Relaxed structures: F-43m InAs(100) on Pnma MoO3(100)

4 cells of InAs(100) on 5 of MoO3(100), with [01-1] along [02-1]; the film is strained by +1.3% and −4.2% in the plane and +1.8% along its normal. The learned potential PET-MAD placed the film on the substrate, for up to three pairs of terminations. DFT then relaxed up to 6 Å on each side of the interface, with the rest of the substrate held and the rest of the film rigid, and the same atoms of each slab alone.

The strained slab of F-43m InAs(100) alone (32 As and 32 In atoms), relaxed in r2SCAN+rVV10:
64
Lattice="-7.3737 3.9015 0 -3.6869 -7.8029 0 0 0 35.84" pbc="T T F"
In -9.668 -3.278 6.753
In -4.137 -1.327 6.753
As -5.228 -3.573 6.945
As -8.577 -1.03 6.945
As -3.047 0.92 6.945
As -7.072 2.279 6.946
In -3.216 -4.253 8.595
In -6.903 -2.302 8.637
In -1.373 -0.351 8.637
In -5.059 1.599 8.596
As -4.126 -6.197 10.15
As -7.833 -4.26 10.15
As -2.303 -2.309 10.15
As -5.97 -0.345 10.15
In -5.979 -5.228 11.731
In -9.666 -3.277 11.731
In -4.135 -1.326 11.731
In -7.822 0.624 11.731
As -5.058 -3.277 13.246
As -8.745 -1.326 13.246
As -3.214 0.625 13.246
As -6.901 2.575 13.246
In -3.214 -4.253 14.83
In -6.901 -2.302 14.83
In -1.37 -0.351 14.83
In -5.057 1.6 14.83
As -4.136 -6.203 16.345
As -7.823 -4.252 16.345
As -2.293 -2.302 16.345
As -5.98 -0.351 16.345
In -5.979 -5.228 17.929
In -9.666 -3.277 17.929
In -4.135 -1.326 17.929
In -7.822 0.624 17.929
As -5.058 -3.277 19.444
As -8.745 -1.326 19.444
As -3.214 0.625 19.444
As -6.901 2.575 19.444
In -3.214 -4.253 21.028
In -6.901 -2.302 21.028
In -1.37 -0.351 21.028
In -5.057 1.6 21.028
As -4.136 -6.203 22.543
As -7.823 -4.252 22.543
As -2.293 -2.302 22.543
As -5.98 -0.351 22.543
In -5.979 -5.228 24.127
In -9.666 -3.277 24.127
In -4.135 -1.326 24.127
In -7.822 0.624 24.127
As -5.071 -3.28 25.629
As -8.728 -1.324 25.629
As -3.197 0.627 25.629
As -6.915 2.572 25.629
In -3.211 -4.249 27.209
In -5.055 1.603 27.209
In -6.899 -2.303 27.254
In -1.369 -0.352 27.254
As -3.761 -6.362 28.823
As -8.187 -4.092 28.825
As -2.656 -2.141 28.825
As -5.605 -0.51 28.823
In -5.978 -5.236 28.995
In -7.821 0.616 28.995

The interface (32 As, 32 In, 30 Mo and 90 O atoms), relaxed in r2SCAN+rVV10:
184
Lattice="-7.3737 3.9015 0 -3.6869 -7.8029 0 0 0 60.48" pbc="T T F"
O -10.141 -3.789 7.343
O -6.455 -3.789 7.343
O -2.768 -3.789 7.343
O -6.455 0.112 7.343
O -2.768 0.112 7.343
Mo -10.141 -3.619 8.999
Mo -6.454 -3.619 8.999
Mo -2.768 -3.619 8.999
Mo -6.454 0.282 8.999
Mo -2.768 0.282 8.999
O -6.456 -5.787 9.216
O -2.769 -5.787 9.216
O -6.456 -1.886 9.216
O -2.769 -1.886 9.216
O -6.456 2.015 9.216
O -8.299 -3.917 9.54
O -4.612 -3.917 9.54
O -8.299 -0.015 9.54
O -4.612 -0.015 9.54
O -0.925 -0.015 9.54
O -10.143 -3.9 11.377
O -6.456 -3.9 11.377
O -2.77 -3.9 11.377
O -6.456 0.001 11.377
O -2.77 0.001 11.377
O -4.614 -5.923 11.677
O -8.301 -2.022 11.677
O -4.614 -2.022 11.677
O -8.3 1.88 11.677
O -4.614 1.88 11.677
Mo -8.297 -4.194 11.905
Mo -4.61 -4.194 11.905
Mo -8.297 -0.292 11.905
Mo -4.61 -0.292 11.905
Mo -0.923 -0.292 11.905
O -8.296 -4.035 13.57
O -4.609 -4.035 13.57
O -8.296 -0.134 13.57
O -4.609 -0.134 13.57
O -0.922 -0.134 13.57
O -6.452 -5.986 14.165
O -10.139 -2.085 14.165
O -6.452 -2.085 14.165
O -2.765 -2.085 14.165
O -6.452 1.817 14.165
Mo -6.452 -6.152 15.831
Mo -10.139 -2.25 15.831
Mo -6.452 -2.25 15.831
Mo -2.765 -2.25 15.831
Mo -6.452 1.651 15.831
O -10.139 -3.984 16.053
O -6.452 -3.984 16.053
O -2.765 -3.984 16.053
O -6.452 -0.082 16.053
O -2.765 -0.082 16.053
O -4.609 -5.853 16.361
O -8.296 -1.951 16.361
O -4.609 -1.951 16.361
O -0.922 -1.951 16.361
O -4.609 1.95 16.361
O -6.452 -5.852 18.182
O -2.765 -5.852 18.182
O -6.452 -1.95 18.182
O -2.765 -1.95 18.182
O -6.452 1.951 18.182
O -8.296 -3.819 18.49
O -4.609 -3.819 18.49
O -8.296 0.082 18.49
O -4.609 0.082 18.49
O -0.922 0.082 18.49
Mo -4.609 -5.553 18.712
Mo -8.296 -1.651 18.712
Mo -4.609 -1.651 18.712
Mo -0.922 -1.651 18.712
Mo -4.609 2.25 18.712
O -4.609 -5.718 20.378
O -8.296 -1.817 20.378
O -4.609 -1.817 20.378
O -0.922 -1.817 20.378
O -4.609 2.085 20.378
O -10.139 -3.767 20.973
O -6.452 -3.767 20.973
O -2.765 -3.767 20.973
O -6.452 0.134 20.973
O -2.765 0.134 20.973
Mo -10.101 -3.597 22.636
Mo -6.463 -3.601 22.633
Mo -2.789 -3.588 22.634
Mo -6.486 0.31 22.632
Mo -2.762 0.302 22.635
O -2.761 -5.763 22.842
O -6.463 -1.863 22.842
O -2.768 -1.843 22.845
O -6.476 2.047 22.841
O -6.441 -5.764 22.85
O -8.287 -3.885 23.187
O -4.626 -3.863 23.198
O -8.318 0.033 23.17
O -0.908 0.048 23.248
O -4.616 0.061 23.206
O -2.748 -3.929 24.911
O -6.513 -0.036 24.881
O -10.123 -3.939 24.958
O -2.738 0.035 24.971
O -6.473 -3.935 25.073
O -4.589 -1.928 25.27
O -8.325 -2.04 25.439
O -0.962 -1.966 25.388
Mo -0.907 -0.203 25.403
Mo -4.638 -0.112 25.38
O -4.628 1.889 25.421
O -4.583 -5.852 25.474
Mo -4.607 -4.019 25.509
Mo -8.316 -0.238 25.485
Mo -8.298 -4.079 25.649
O -4.433 -3.794 27.182
O -4.961 -0.172 27.155
O -0.75 -0.067 27.23
O -8.259 -0.028 27.19
O -8.348 -4.041 27.37
As -3.742 -6.346 28.022
As -5.624 -1.284 28.43
In -3.155 -2.325 29.28
In -7.68 0.26 29.448
In -9.444 -3.657 29.622
In -5.312 -6.075 30.078
As -6.455 2.053 31.037
As -4.646 -3.785 31.084
As -8.279 -1.812 31.074
As -2.972 -0.181 31.104
In -2.813 -4.812 32.668
In -6.481 -2.85 32.681
In -0.96 -0.879 32.651
In -4.649 1.048 32.671
As -3.725 -6.753 34.191
As -7.412 -4.802 34.191
As -1.881 -2.851 34.191
As -5.568 -0.901 34.191
In -5.568 -5.778 35.775
In -9.255 -3.827 35.775
In -3.724 -1.876 35.775
In -7.411 0.074 35.775
As -4.647 -3.827 37.29
As -8.333 -1.876 37.29
As -2.803 0.075 37.29
As -6.49 2.025 37.29
In -2.803 -4.802 38.874
In -6.489 -2.852 38.874
In -0.959 -0.901 38.874
In -4.646 1.05 38.874
As -3.725 -6.753 40.389
As -7.412 -4.802 40.389
As -1.881 -2.851 40.389
As -5.568 -0.901 40.389
In -5.568 -5.778 41.973
In -9.255 -3.827 41.973
In -3.724 -1.876 41.973
In -7.411 0.074 41.973
As -4.647 -3.827 43.488
As -8.333 -1.876 43.488
As -2.803 0.075 43.488
As -6.49 2.025 43.488
In -2.803 -4.802 45.072
In -6.489 -2.852 45.072
In -0.959 -0.901 45.072
In -4.646 1.05 45.072
As -3.725 -6.753 46.587
As -7.412 -4.802 46.587
As -1.881 -2.851 46.587
As -5.568 -0.901 46.587
In -5.549 -5.796 48.161
In -9.271 -3.803 48.164
In -3.741 -1.852 48.164
In -7.393 0.056 48.161
As -4.644 -3.827 49.678
As -8.336 -1.87 49.728
As -2.806 0.081 49.728
As -6.487 2.025 49.678
In -2.582 -4.339 51.219
In -6.711 -3.313 51.202
In -1.181 -1.363 51.202
In -4.426 1.513 51.219
As -7.432 -4.782 53.13
As -1.902 -2.831 53.13

The strained slab of F-43m InAs(100) alone (32 As and 32 In atoms), relaxed in r2SCAN+rVV10:
64
Lattice="-7.3737 3.9015 0 -3.6869 -7.8029 0 0 0 40.32" pbc="T T F"
As -5.496 -0.842 7.431
As -3.998 -7.343 7.46
In -5.253 -6.225 9.345
In -9.749 -3.841 9.346
In -4.179 -1.843 9.337
In -7.046 -0.319 9.348
As -4.709 -4.038 10.765
As -8.403 -2.082 10.811
As -6.551 1.817 10.834
As -2.876 -0.136 10.883
In -2.874 -4.998 12.413
In -6.557 -3.083 12.407
In -1.024 -1.129 12.434
In -4.72 0.851 12.441
As -3.791 -6.967 13.94
As -7.478 -5.017 13.94
As -1.948 -3.066 13.94
As -5.635 -1.115 13.94
In -5.634 -5.992 15.524
In -9.321 -4.041 15.524
In -3.791 -2.091 15.524
In -7.477 -0.14 15.524
As -4.713 -4.041 17.039
As -8.4 -2.09 17.039
As -2.869 -0.14 17.039
As -6.556 1.811 17.039
In -2.869 -5.017 18.623
In -6.556 -3.066 18.623
In -1.025 -1.115 18.623
In -4.712 0.835 18.623
As -3.791 -6.967 20.138
As -7.478 -5.017 20.138
As -1.948 -3.066 20.138
As -5.635 -1.115 20.138
In -5.634 -5.992 21.723
In -9.321 -4.041 21.723
In -3.791 -2.091 21.723
In -7.477 -0.14 21.723
As -4.713 -4.041 23.237
As -8.4 -2.09 23.237
As -2.869 -0.14 23.237
As -6.556 1.811 23.237
In -2.869 -5.017 24.822
In -6.556 -3.066 24.822
In -1.025 -1.115 24.822
In -4.712 0.835 24.822
As -3.791 -6.967 26.337
As -7.478 -5.017 26.337
As -1.948 -3.066 26.337
As -5.635 -1.115 26.337
In -5.616 -6.011 27.91
In -9.338 -4.017 27.914
In -3.807 -2.066 27.914
In -7.459 -0.158 27.91
As -4.71 -4.042 29.427
As -6.554 1.81 29.427
As -8.402 -2.084 29.478
As -2.872 -0.133 29.478
In -2.649 -4.553 30.968
In -6.777 -3.528 30.951
In -1.247 -1.577 30.951
In -4.492 1.299 30.968
As -7.498 -4.996 32.879
As -1.968 -3.045 32.879
